Relaxed structures from a DFT study of the hcp Ru(0001) / 3 atomic planes of O-terminated rutile RuO2(100) / hcp Ru(0001) junction

They can include metastable forms and reference structures, such as a clean host or a free molecule. Learned potentials proposed many of the starting structures, and made any amorphous part.

The stack (O10Ru125), relaxed in r2SCAN under constraints:
135
Lattice="4.6161 0 0 0 15.9942 0 0 0 35" pbc="T T F"
Ru 1.539 0 6.5
Ru 3.847 1.333 6.5
Ru 1.539 2.666 6.5
Ru 3.847 3.999 6.5
Ru 1.539 5.331 6.5
Ru 3.847 6.664 6.5
Ru 1.539 7.997 6.5
Ru 3.847 9.33 6.5
Ru 1.539 10.663 6.5
Ru 3.847 11.996 6.5
Ru 1.539 13.329 6.5
Ru 3.847 14.661 6.5
Ru 0 0 8.648
Ru 2.308 1.333 8.648
Ru 0 2.666 8.648
Ru 2.308 3.999 8.648
Ru 0 5.331 8.648
Ru 2.308 6.664 8.648
Ru 0 7.997 8.648
Ru 2.308 9.33 8.648
Ru 0 10.663 8.648
Ru 2.308 11.996 8.648
Ru 0 13.329 8.648
Ru 2.308 14.661 8.648
Ru 1.538 13.317 10.743
Ru 3.853 1.337 10.784
Ru 1.539 2.683 10.771
Ru 3.842 4.007 10.756
Ru 1.533 5.347 10.78
Ru 3.84 6.672 10.79
Ru 1.534 7.997 10.798
Ru 3.844 9.323 10.799
Ru 1.535 10.652 10.785
Ru 3.84 11.983 10.788
Ru 3.846 14.648 10.772
Ru 1.546 15.992 10.781
Ru 2.3 1.328 12.89
Ru 0.007 2.691 12.929
Ru 2.327 4.021 12.909
Ru 0.006 5.336 12.944
Ru 0.018 13.315 12.873
Ru 2.312 14.634 12.915
Ru 4.614 15.989 12.894
Ru 2.313 6.672 13.023
Ru 4.611 7.999 12.996
Ru 2.312 9.332 12.957
Ru 4.61 10.663 12.987
Ru 2.309 11.992 12.965
Ru 1.506 2.602 15.037
Ru 1.557 13.348 15.037
Ru 3.807 14.694 15.019
Ru 1.662 0.063 15.125
Ru 3.965 1.244 15.113
Ru 3.814 3.919 15.058
Ru 3.824 9.351 15.14
Ru 3.814 12.02 15.136
Ru 1.545 5.325 15.161
Ru 3.836 6.681 15.193
Ru 1.535 8.037 15.16
Ru 1.537 10.68 15.154
O 2.288 3.846 16.312
O 4.602 5.222 16.327
O 0.051 13.421 16.262
O 0.8 1.339 16.412
O 3.142 15.933 16.422
Ru 2.234 6.855 17.309
Ru 4.604 8.131 17.349
Ru 4.601 10.705 17.319
Ru 2.248 12.014 17.274
Ru 2.264 9.424 17.362
O 2.995 5.308 18.234
O 3.087 13.555 18.234
O 0.787 14.94 18.234
O 2.315 1.474 18.426
O 4.594 2.874 18.41
Ru 1.503 8.143 19.543
Ru 3.813 9.476 19.541
Ru 1.484 10.794 19.535
Ru 3.833 12.125 19.508
Ru 1.497 13.495 19.462
Ru 1.535 0.112 19.635
Ru 3.84 6.755 19.551
Ru 3.972 14.868 19.611
Ru 3.826 1.49 19.656
Ru 1.51 2.817 19.655
Ru 3.863 4.171 19.687
Ru 1.576 5.496 19.655
Ru 0.008 0.167 21.742
Ru 2.302 6.828 21.729
Ru 4.609 8.158 21.709
Ru 2.296 9.482 21.701
Ru 4.611 10.82 21.701
Ru 2.308 12.129 21.713
Ru 4.607 13.474 21.717
Ru 2.331 1.505 21.819
Ru 0.018 2.804 21.81
Ru 2.31 4.138 21.763
Ru 4.614 5.494 21.777
Ru 2.306 14.806 21.772
Ru 1.537 0.147 23.912
Ru 3.841 1.481 23.946
Ru 1.532 2.822 23.945
Ru 3.846 4.155 23.926
Ru 1.539 5.49 23.91
Ru 3.846 6.83 23.884
Ru 1.531 8.158 23.887
Ru 3.839 9.483 23.884
Ru 1.531 10.812 23.892
Ru 3.842 12.138 23.885
Ru 1.535 13.465 23.867
Ru 3.848 14.808 23.912
Ru 4.614 0.153 26.039
Ru 2.306 1.486 26.039
Ru 4.614 2.819 26.039
Ru 2.306 4.152 26.039
Ru 4.614 5.484 26.039
Ru 2.306 6.817 26.039
Ru 4.614 8.15 26.039
Ru 2.306 9.483 26.039
Ru 4.614 10.816 26.039
Ru 2.306 12.149 26.039
Ru 4.614 13.482 26.039
Ru 2.306 14.814 26.039
Ru 1.537 0.153 28.187
Ru 3.845 1.486 28.187
Ru 1.537 2.819 28.187
Ru 3.845 4.152 28.187
Ru 1.537 5.484 28.187
Ru 3.845 6.817 28.187
Ru 1.537 8.15 28.187
Ru 3.845 9.483 28.187
Ru 1.537 10.816 28.187
Ru 3.845 12.149 28.187
Ru 1.537 13.482 28.187
Ru 3.845 14.814 28.187

The stack (O10Ru125), relaxed in r2SCAN under constraints:
135
Lattice="4.6161 0 0 0 15.9942 0 0 0 35" pbc="T T F"
Ru 1.539 0 6.5
Ru 3.847 1.333 6.5
Ru 1.539 2.666 6.5
Ru 3.847 3.999 6.5
Ru 1.539 5.331 6.5
Ru 3.847 6.664 6.5
Ru 1.539 7.997 6.5
Ru 3.847 9.33 6.5
Ru 1.539 10.663 6.5
Ru 3.847 11.996 6.5
Ru 1.539 13.329 6.5
Ru 3.847 14.661 6.5
Ru 0 0 8.648
Ru 2.308 1.333 8.648
Ru 0 2.666 8.648
Ru 2.308 3.999 8.648
Ru 0 5.331 8.648
Ru 2.308 6.664 8.648
Ru 0 7.997 8.648
Ru 2.308 9.33 8.648
Ru 0 10.663 8.648
Ru 2.308 11.996 8.648
Ru 0 13.329 8.648
Ru 2.308 14.661 8.648
Ru 3.841 4.009 10.744
Ru 3.851 1.334 10.777
Ru 1.539 2.683 10.759
Ru 1.533 5.352 10.769
Ru 3.84 6.68 10.782
Ru 1.534 8.005 10.8
Ru 3.842 9.331 10.81
Ru 1.533 10.657 10.797
Ru 3.836 11.982 10.806
Ru 1.534 13.314 10.752
Ru 3.842 14.642 10.78
Ru 1.543 15.985 10.78
Ru 2.295 1.33 12.873
Ru 0.006 2.693 12.9
Ru 2.325 4.024 12.881
Ru 0.004 5.344 12.921
Ru 0.018 13.312 12.899
Ru 2.305 14.628 12.929
Ru 4.606 15.985 12.887
Ru 2.309 6.68 13.004
Ru 4.612 8.011 12.997
Ru 2.308 9.343 12.978
Ru 4.611 10.671 13.02
Ru 2.31 11.995 13.01
Ru 1.503 2.613 15.005
Ru 3.819 3.926 15.012
Ru 3.801 14.699 15.036
Ru 1.638 0.084 15.102
Ru 3.954 1.264 15.081
Ru 1.546 5.322 15.126
Ru 1.541 13.355 15.085
Ru 3.828 6.684 15.153
Ru 1.536 8.018 15.178
Ru 3.819 9.343 15.166
Ru 1.546 10.681 15.211
Ru 3.811 12.033 15.211
O 2.317 3.853 16.266
O 4.588 5.24 16.275
O 0.038 13.46 16.335
O 0.778 1.394 16.394
O 3.108 15.978 16.38
Ru 2.243 6.744 17.309
Ru 4.599 8.039 17.335
Ru 2.261 9.315 17.369
Ru 4.568 10.636 17.377
Ru 2.256 12.025 17.401
O 2.437 13.919 18.045
O 0.71 3.786 18.269
O 3.058 5.199 18.29
O 2.277 1.322 18.431
O 4.576 15.852 18.424
Ru 1.446 5.231 19.483
Ru 3.809 6.61 19.533
Ru 1.453 7.933 19.546
Ru 3.788 9.23 19.55
Ru 1.486 10.583 19.548
Ru 3.817 11.905 19.605
Ru 1.501 13.2 19.632
Ru 3.769 14.473 19.561
Ru 1.475 15.911 19.642
Ru 3.784 1.244 19.656
Ru 1.484 2.623 19.663
Ru 3.925 3.859 19.656
Ru 4.567 5.253 21.741
Ru 2.27 6.595 21.733
Ru 4.578 7.908 21.723
Ru 2.259 9.239 21.713
Ru 4.567 10.568 21.718
Ru 2.265 11.897 21.743
Ru 4.569 13.235 21.727
Ru 2.285 14.582 21.735
Ru 2.291 1.215 21.812
Ru 4.576 2.555 21.761
Ru 2.261 3.921 21.787
Ru 4.587 15.896 21.791
Ru 3.8 1.241 23.945
Ru 1.497 2.577 23.916
Ru 3.807 3.912 23.923
Ru 1.495 5.257 23.88
Ru 3.801 6.587 23.897
Ru 1.49 7.913 23.903
Ru 3.801 9.241 23.892
Ru 1.491 10.573 23.881
Ru 3.805 11.903 23.902
Ru 1.494 13.236 23.898
Ru 3.802 14.568 23.923
Ru 1.484 15.894 23.937
Ru 2.263 1.245 26.043
Ru 4.572 2.578 26.043
Ru 2.263 3.911 26.043
Ru 4.572 5.244 26.043
Ru 2.263 6.577 26.043
Ru 4.572 7.91 26.043
Ru 2.263 9.242 26.043
Ru 4.572 10.575 26.043
Ru 2.263 11.908 26.043
Ru 4.572 13.241 26.043
Ru 2.263 14.574 26.043
Ru 4.572 15.907 26.043
Ru 3.802 1.245 28.191
Ru 1.494 2.578 28.191
Ru 3.802 3.911 28.191
Ru 1.494 5.244 28.191
Ru 3.802 6.577 28.191
Ru 1.494 7.91 28.191
Ru 3.802 9.242 28.191
Ru 1.494 10.575 28.191
Ru 3.802 11.908 28.191
Ru 1.494 13.241 28.191
Ru 3.802 14.574 28.191
Ru 1.494 15.907 28.191

The stack (O10Ru125), relaxed in r2SCAN under constraints:
135
Lattice="4.6161 0 0 0 15.9942 0 0 0 35" pbc="T T F"
Ru 1.539 0 6.5
Ru 3.847 1.333 6.5
Ru 1.539 2.666 6.5
Ru 3.847 3.999 6.5
Ru 1.539 5.331 6.5
Ru 3.847 6.664 6.5
Ru 1.539 7.997 6.5
Ru 3.847 9.33 6.5
Ru 1.539 10.663 6.5
Ru 3.847 11.996 6.5
Ru 1.539 13.329 6.5
Ru 3.847 14.661 6.5
Ru 0 0 8.648
Ru 2.308 1.333 8.648
Ru 0 2.666 8.648
Ru 2.308 3.999 8.648
Ru 0 5.331 8.648
Ru 2.308 6.664 8.648
Ru 0 7.997 8.648
Ru 2.308 9.33 8.648
Ru 0 10.663 8.648
Ru 2.308 11.996 8.648
Ru 0 13.329 8.648
Ru 2.308 14.661 8.648
Ru 1.537 5.343 10.746
Ru 3.846 1.331 10.8
Ru 1.542 2.674 10.767
Ru 3.841 4.008 10.762
Ru 3.837 6.68 10.78
Ru 1.533 8.009 10.79
Ru 3.842 9.333 10.802
Ru 1.533 10.658 10.796
Ru 3.834 11.982 10.794
Ru 1.536 13.315 10.755
Ru 3.842 14.647 10.77
Ru 1.543 15.983 10.771
Ru 2.282 1.336 12.916
Ru 4.614 2.679 12.888
Ru 2.312 4.019 12.919
Ru 0.012 5.35 12.869
Ru 0.019 13.309 12.895
Ru 2.309 14.637 12.932
Ru 4.61 15.981 12.889
Ru 2.31 6.678 12.969
Ru 4.607 8.005 12.994
Ru 2.31 9.341 12.965
Ru 4.611 10.67 13.013
Ru 2.316 11.993 13.013
Ru 3.811 3.925 15.003
Ru 1.553 5.312 15.034
Ru 3.813 14.729 15.017
Ru 1.583 0.022 15.114
Ru 1.598 2.665 15.136
Ru 3.813 6.642 15.131
Ru 3.817 9.328 15.149
Ru 1.539 13.357 15.085
Ru 3.902 1.349 15.211
Ru 1.537 8.002 15.154
Ru 1.546 10.658 15.198
Ru 3.814 12.028 15.207
O 0.031 5.219 16.241
O 0.024 13.473 16.322
O 0.815 1.347 16.402
O 3.109 2.774 16.432
O 3.079 15.914 16.387
Ru 2.24 6.666 17.262
Ru 4.596 7.984 17.303
Ru 2.262 9.255 17.344
Ru 4.569 10.586 17.358
Ru 2.26 11.968 17.384
O 2.43 13.859 18.031
O 0.753 3.703 18.212
O 3.052 5.096 18.201
O 2.268 1.205 18.431
O 4.579 15.765 18.393
Ru 1.468 5.146 19.433
Ru 3.811 6.514 19.481
Ru 1.46 7.851 19.511
Ru 3.789 9.15 19.52
Ru 1.489 10.503 19.525
Ru 3.773 14.39 19.536
Ru 3.793 1.156 19.627
Ru 1.488 2.538 19.629
Ru 3.937 3.78 19.589
Ru 3.818 11.825 19.585
Ru 1.5 13.118 19.613
Ru 1.47 15.812 19.628
Ru 4.58 2.477 21.718
Ru 2.271 3.837 21.745
Ru 4.573 5.165 21.692
Ru 2.276 6.509 21.689
Ru 4.582 7.819 21.681
Ru 2.262 9.151 21.682
Ru 4.57 10.481 21.69
Ru 2.268 11.811 21.719
Ru 4.571 13.15 21.703
Ru 2.289 14.495 21.715
Ru 2.295 1.133 21.781
Ru 4.588 15.814 21.764
Ru 1.499 5.171 23.841
Ru 1.495 10.485 23.85
Ru 3.805 1.159 23.912
Ru 1.5 2.494 23.88
Ru 3.812 3.827 23.886
Ru 3.806 6.5 23.858
Ru 1.494 7.824 23.866
Ru 3.805 9.151 23.858
Ru 3.808 11.816 23.872
Ru 1.498 13.15 23.869
Ru 3.806 14.483 23.893
Ru 1.488 15.81 23.905
Ru 2.268 1.158 26.009
Ru 4.576 2.491 26.009
Ru 2.268 3.824 26.009
Ru 4.576 5.157 26.009
Ru 2.268 6.49 26.009
Ru 4.576 7.823 26.009
Ru 2.268 9.155 26.009
Ru 4.576 10.488 26.009
Ru 2.268 11.821 26.009
Ru 4.576 13.154 26.009
Ru 2.268 14.487 26.009
Ru 4.576 15.82 26.009
Ru 3.806 1.158 28.157
Ru 1.498 2.491 28.157
Ru 3.806 3.824 28.157
Ru 1.498 5.157 28.157
Ru 3.806 6.49 28.157
Ru 1.498 7.823 28.157
Ru 3.806 9.155 28.157
Ru 1.498 10.488 28.157
Ru 3.806 11.821 28.157
Ru 1.498 13.154 28.157
Ru 3.806 14.487 28.157
Ru 1.498 15.82 28.157

The stack (O10Ru125), relaxed in r2SCAN under constraints:
135
Lattice="4.6161 0 0 0 15.9942 0 0 0 35" pbc="T T F"
Ru 1.539 0 6.5
Ru 3.847 1.333 6.5
Ru 1.539 2.666 6.5
Ru 3.847 3.999 6.5
Ru 1.539 5.331 6.5
Ru 3.847 6.664 6.5
Ru 1.539 7.997 6.5
Ru 3.847 9.33 6.5
Ru 1.539 10.663 6.5
Ru 3.847 11.996 6.5
Ru 1.539 13.329 6.5
Ru 3.847 14.661 6.5
Ru 0 0 8.648
Ru 2.308 1.333 8.648
Ru 0 2.666 8.648
Ru 2.308 3.999 8.648
Ru 0 5.331 8.648
Ru 2.308 6.664 8.648
Ru 0 7.997 8.648
Ru 2.308 9.33 8.648
Ru 0 10.663 8.648
Ru 2.308 11.996 8.648
Ru 0 13.329 8.648
Ru 2.308 14.661 8.648
Ru 1.538 13.317 10.746
Ru 3.852 1.335 10.788
Ru 1.54 2.681 10.772
Ru 3.842 4.005 10.754
Ru 1.534 5.346 10.776
Ru 3.842 6.672 10.784
Ru 1.535 7.998 10.793
Ru 3.845 9.325 10.795
Ru 1.536 10.654 10.784
Ru 3.839 11.984 10.789
Ru 3.845 14.648 10.776
Ru 1.546 15.991 10.787
Ru 2.3 1.329 12.9
Ru 0.011 2.686 12.931
Ru 2.326 4.018 12.906
Ru 0.008 5.336 12.936
Ru 0.02 13.314 12.88
Ru 2.311 14.635 12.928
Ru 4.614 15.988 12.902
Ru 2.313 6.671 13.01
Ru 4.615 8.001 12.987
Ru 2.314 9.332 12.96
Ru 4.613 10.664 12.991
Ru 2.311 11.992 12.97
Ru 3.82 3.924 15.042
Ru 3.809 14.689 15.028
Ru 1.657 0.07 15.145
Ru 3.964 1.243 15.122
Ru 1.508 2.609 15.051
Ru 3.833 9.344 15.135
Ru 1.543 10.672 15.149
Ru 1.555 13.344 15.052
Ru 1.549 5.327 15.15
Ru 3.835 6.685 15.169
Ru 1.542 8.027 15.154
Ru 3.82 12.023 15.151
O 2.318 3.868 16.309
O 4.592 5.24 16.305
O 0.053 13.428 16.291
O 0.78 1.368 16.437
O 3.143 15.915 16.428
Ru 2.257 6.817 17.295
Ru 0.011 8.096 17.321
Ru 2.29 9.389 17.321
Ru 0.006 10.674 17.305
Ru 2.252 11.985 17.265
O 2.433 1.484 18.325
O 3.116 13.452 18.347
O 3.126 5.387 18.4
O 0.82 14.887 18.425
O 0.794 3.969 18.472
Ru 3.841 9.421 19.539
Ru 1.55 5.435 19.617
Ru 3.875 6.816 19.594
Ru 1.492 8.107 19.564
Ru 1.494 10.732 19.558
Ru 3.873 12.027 19.562
Ru 1.555 13.417 19.588
Ru 1.602 0.189 19.66
Ru 1.598 2.682 19.699
Ru 3.902 4.039 19.713
Ru 3.911 14.809 19.667
Ru 3.767 1.432 19.774
Ru 0.764 6.757 21.735
Ru 3.074 10.76 21.748
Ru 0.764 12.089 21.714
Ru 3.088 0.059 21.797
Ru 0.795 1.42 21.839
Ru 3.09 2.783 21.82
Ru 3.064 5.417 21.824
Ru 3.073 8.087 21.764
Ru 0.771 9.423 21.787
Ru 3.066 13.427 21.8
Ru 0.759 14.729 21.828
Ru 0.759 4.116 21.854
Ru 1.539 0.082 23.947
Ru 3.85 6.767 23.944
Ru 1.537 8.094 23.939
Ru 3.845 9.426 23.903
Ru 1.537 10.756 23.933
Ru 3.85 12.083 23.934
Ru 3.846 1.423 23.971
Ru 1.538 2.763 23.954
Ru 3.855 4.1 23.982
Ru 1.546 5.439 23.967
Ru 1.548 13.407 23.956
Ru 3.857 14.744 23.971
Ru 3.08 0.093 26.085
Ru 0.772 1.426 26.085
Ru 3.08 2.759 26.085
Ru 0.772 4.091 26.085
Ru 3.08 5.424 26.085
Ru 0.772 6.757 26.085
Ru 3.08 8.09 26.085
Ru 0.772 9.423 26.085
Ru 3.08 10.756 26.085
Ru 0.772 12.089 26.085
Ru 3.08 13.421 26.085
Ru 0.772 14.754 26.085
Ru 1.541 0.093 28.233
Ru 3.849 1.426 28.233
Ru 1.541 2.759 28.233
Ru 3.849 4.091 28.233
Ru 1.541 5.424 28.233
Ru 3.849 6.757 28.233
Ru 1.541 8.09 28.233
Ru 3.849 9.423 28.233
Ru 1.541 10.756 28.233
Ru 3.849 12.089 28.233
Ru 1.541 13.421 28.233
Ru 3.849 14.754 28.233

The stack (O10Ru125), relaxed in r2SCAN under constraints:
135
Lattice="4.6161 0 0 0 15.9942 0 0 0 35" pbc="T T F"
Ru 1.539 0 6.5
Ru 3.847 1.333 6.5
Ru 1.539 2.666 6.5
Ru 3.847 3.999 6.5
Ru 1.539 5.331 6.5
Ru 3.847 6.664 6.5
Ru 1.539 7.997 6.5
Ru 3.847 9.33 6.5
Ru 1.539 10.663 6.5
Ru 3.847 11.996 6.5
Ru 1.539 13.329 6.5
Ru 3.847 14.661 6.5
Ru 0 0 8.648
Ru 2.308 1.333 8.648
Ru 0 2.666 8.648
Ru 2.308 3.999 8.648
Ru 0 5.331 8.648
Ru 2.308 6.664 8.648
Ru 0 7.997 8.648
Ru 2.308 9.33 8.648
Ru 0 10.663 8.648
Ru 2.308 11.996 8.648
Ru 0 13.329 8.648
Ru 2.308 14.661 8.648
Ru 3.845 14.654 10.749
Ru 3.854 1.329 10.766
Ru 1.542 2.672 10.8
Ru 3.85 4.014 10.787
Ru 1.538 5.345 10.777
Ru 3.846 6.673 10.778
Ru 1.532 8.006 10.792
Ru 3.844 9.336 10.797
Ru 1.535 10.661 10.791
Ru 3.841 11.985 10.782
Ru 1.532 13.311 10.765
Ru 1.54 15.984 10.755
Ru 2.311 1.339 12.881
Ru 4.597 2.682 12.929
Ru 2.309 4.022 12.904
Ru 0.002 5.35 12.944
Ru 2.322 6.683 12.926
Ru 0.013 13.321 12.925
Ru 2.327 14.638 12.88
Ru 0.009 15.989 12.908
Ru 0.002 7.994 12.972
Ru 2.307 9.327 12.969
Ru 4.614 10.659 12.983
Ru 2.313 11.99 13.003
Ru 1.524 0.075 15
Ru 3.823 14.734 15.01
Ru 3.909 1.362 15.11
Ru 1.535 5.321 15.08
Ru 3.82 6.629 15.114
Ru 1.518 7.951 15.14
Ru 3.826 9.306 15.132
Ru 1.552 13.333 15.136
Ru 1.605 2.631 15.198
Ru 3.869 4.051 15.178
Ru 1.54 10.632 15.159
Ru 3.829 11.959 15.158
O 4.585 13.408 16.267
O 2.319 14.808 16.271
O 0.765 1.214 16.406
O 3.133 2.684 16.405
O 0.837 4.058 16.392
Ru 2.311 6.613 17.293
Ru 4.593 7.936 17.306
Ru 2.276 9.247 17.334
Ru 4.615 10.54 17.331
Ru 2.252 11.831 17.306
O 3.094 13.342 18.297
O 0.749 14.725 18.286
O 2.341 1.167 18.41
O 4.604 5.244 18.375
O 0.001 2.577 18.476
Ru 3.802 6.619 19.524
Ru 1.534 7.932 19.506
Ru 3.817 9.274 19.531
Ru 1.485 10.579 19.533
Ru 3.836 11.909 19.536
Ru 1.485 13.275 19.496
Ru 1.569 2.572 19.64
Ru 3.808 3.941 19.642
Ru 1.575 5.261 19.573
Ru 3.819 1.238 19.697
Ru 3.962 14.649 19.666
Ru 1.534 15.879 19.667
Ru 2.295 3.95 21.711
Ru 2.295 6.608 21.69
Ru 4.604 7.931 21.681
Ru 2.293 9.266 21.709
Ru 4.612 10.597 21.712
Ru 2.303 11.91 21.73
Ru 4.603 13.251 21.75
Ru 2.318 1.299 21.834
Ru 0.009 2.61 21.804
Ru 4.61 5.276 21.787
Ru 2.298 14.588 21.8
Ru 0.004 15.949 21.778
Ru 3.84 1.276 23.942
Ru 3.834 3.948 23.915
Ru 1.535 5.277 23.928
Ru 3.833 6.612 23.881
Ru 1.529 7.936 23.894
Ru 3.835 9.26 23.883
Ru 1.529 10.592 23.9
Ru 3.838 11.918 23.895
Ru 1.534 13.245 23.883
Ru 3.845 14.592 23.925
Ru 1.537 15.93 23.925
Ru 1.533 2.614 23.954
Ru 2.304 1.268 26.043
Ru 4.612 2.601 26.043
Ru 2.304 3.934 26.043
Ru 4.612 5.267 26.043
Ru 2.304 6.6 26.043
Ru 4.612 7.932 26.043
Ru 2.304 9.265 26.043
Ru 4.612 10.598 26.043
Ru 2.304 11.931 26.043
Ru 4.612 13.264 26.043
Ru 2.304 14.597 26.043
Ru 4.612 15.93 26.043
Ru 3.843 1.268 28.191
Ru 1.535 2.601 28.191
Ru 3.843 3.934 28.191
Ru 1.535 5.267 28.191
Ru 3.843 6.6 28.191
Ru 1.535 7.932 28.191
Ru 3.843 9.265 28.191
Ru 1.535 10.598 28.191
Ru 3.843 11.931 28.191
Ru 1.535 13.264 28.191
Ru 3.843 14.597 28.191
Ru 1.535 15.93 28.191

The stack (O10Ru125), relaxed in r2SCAN under constraints:
135
Lattice="4.6161 0 0 0 15.9942 0 0 0 35" pbc="T T F"
Ru 1.539 0 6.5
Ru 3.847 1.333 6.5
Ru 1.539 2.666 6.5
Ru 3.847 3.999 6.5
Ru 1.539 5.331 6.5
Ru 3.847 6.664 6.5
Ru 1.539 7.997 6.5
Ru 3.847 9.33 6.5
Ru 1.539 10.663 6.5
Ru 3.847 11.996 6.5
Ru 1.539 13.329 6.5
Ru 3.847 14.661 6.5
Ru 0 0 8.648
Ru 2.308 1.333 8.648
Ru 0 2.666 8.648
Ru 2.308 3.999 8.648
Ru 0 5.331 8.648
Ru 2.308 6.664 8.648
Ru 0 7.997 8.648
Ru 2.308 9.33 8.648
Ru 0 10.663 8.648
Ru 2.308 11.996 8.648
Ru 0 13.329 8.648
Ru 2.308 14.661 8.648
Ru 3.841 4.007 10.745
Ru 3.853 1.334 10.779
Ru 1.539 2.682 10.764
Ru 1.533 5.349 10.775
Ru 3.842 6.676 10.784
Ru 1.538 8.003 10.805
Ru 3.845 9.328 10.816
Ru 1.538 10.653 10.8
Ru 3.838 11.98 10.8
Ru 1.535 13.313 10.75
Ru 3.843 14.641 10.778
Ru 1.545 15.986 10.78
Ru 2.298 1.329 12.876
Ru 0.004 2.691 12.913
Ru 2.326 4.021 12.894
Ru 0.007 5.333 12.925
Ru 0.02 13.31 12.895
Ru 2.305 14.624 12.924
Ru 4.608 15.986 12.886
Ru 2.314 6.669 13.012
Ru 0.001 8.004 13
Ru 2.315 9.336 12.987
Ru 0.002 10.667 13.015
Ru 2.31 11.997 13
Ru 1.502 2.609 15.018
Ru 3.809 3.922 15.037
Ru 3.798 14.694 15.024
Ru 1.648 0.072 15.094
Ru 3.959 1.252 15.091
Ru 1.527 5.317 15.146
Ru 3.838 6.68 15.145
Ru 3.85 9.346 15.14
Ru 1.534 13.352 15.09
Ru 1.558 8.027 15.15
Ru 1.564 10.68 15.178
Ru 3.814 12.018 15.166
O 2.297 3.853 16.295
O 4.541 5.233 16.322
O 4.6 13.442 16.32
O 0.804 1.355 16.382
O 3.113 15.955 16.385
Ru 2.368 6.81 17.261
Ru 0.008 8.111 17.358
Ru 2.334 9.35 17.409
Ru 0.026 10.66 17.391
Ru 2.294 12.036 17.371
O 2.143 13.883 18.058
O 1.67 5.306 18.28
O 2.441 1.361 18.446
O 0.067 2.797 18.432
O 0.094 15.864 18.445
Ru 0.872 1.335 19.598
Ru 0.818 6.628 19.639
Ru 3.141 7.985 19.59
Ru 0.824 9.3 19.596
Ru 3.129 10.643 19.612
Ru 0.88 14.531 19.612
Ru 3.167 2.696 19.69
Ru 0.827 4.04 19.718
Ru 3.081 5.337 19.726
Ru 0.8 11.961 19.666
Ru 3.125 13.268 19.669
Ru 3.171 15.949 19.668
Ru 2.361 9.306 21.744
Ru 2.359 1.307 21.806
Ru 0.058 2.638 21.821
Ru 2.368 3.971 21.808
Ru 0.064 5.326 21.831
Ru 2.364 6.665 21.789
Ru 0.048 7.995 21.771
Ru 0.06 10.637 21.755
Ru 2.364 11.971 21.778
Ru 0.067 13.309 21.785
Ru 2.357 14.651 21.777
Ru 0.063 15.973 21.797
Ru 0.825 6.663 23.937
Ru 3.138 7.992 23.936
Ru 0.829 9.317 23.935
Ru 3.136 10.646 23.922
Ru 0.824 11.978 23.937
Ru 3.139 13.313 23.94
Ru 0.842 1.314 23.967
Ru 3.141 2.647 23.982
Ru 0.829 3.981 23.964
Ru 3.133 5.32 23.958
Ru 0.833 14.647 23.956
Ru 3.146 15.974 23.969
Ru 2.367 1.318 26.087
Ru 0.059 2.651 26.087
Ru 2.367 3.984 26.087
Ru 0.059 5.317 26.087
Ru 2.367 6.65 26.087
Ru 0.059 7.982 26.087
Ru 2.367 9.315 26.087
Ru 0.059 10.648 26.087
Ru 2.367 11.981 26.087
Ru 0.059 13.314 26.087
Ru 2.367 14.647 26.087
Ru 0.059 15.98 26.087
Ru 0.828 1.318 28.235
Ru 3.136 2.651 28.235
Ru 0.828 3.984 28.235
Ru 3.136 5.317 28.235
Ru 0.828 6.65 28.235
Ru 3.136 7.982 28.235
Ru 0.828 9.315 28.235
Ru 3.136 10.648 28.235
Ru 0.828 11.981 28.235
Ru 3.136 13.314 28.235
Ru 0.828 14.647 28.235
Ru 3.136 15.98 28.235
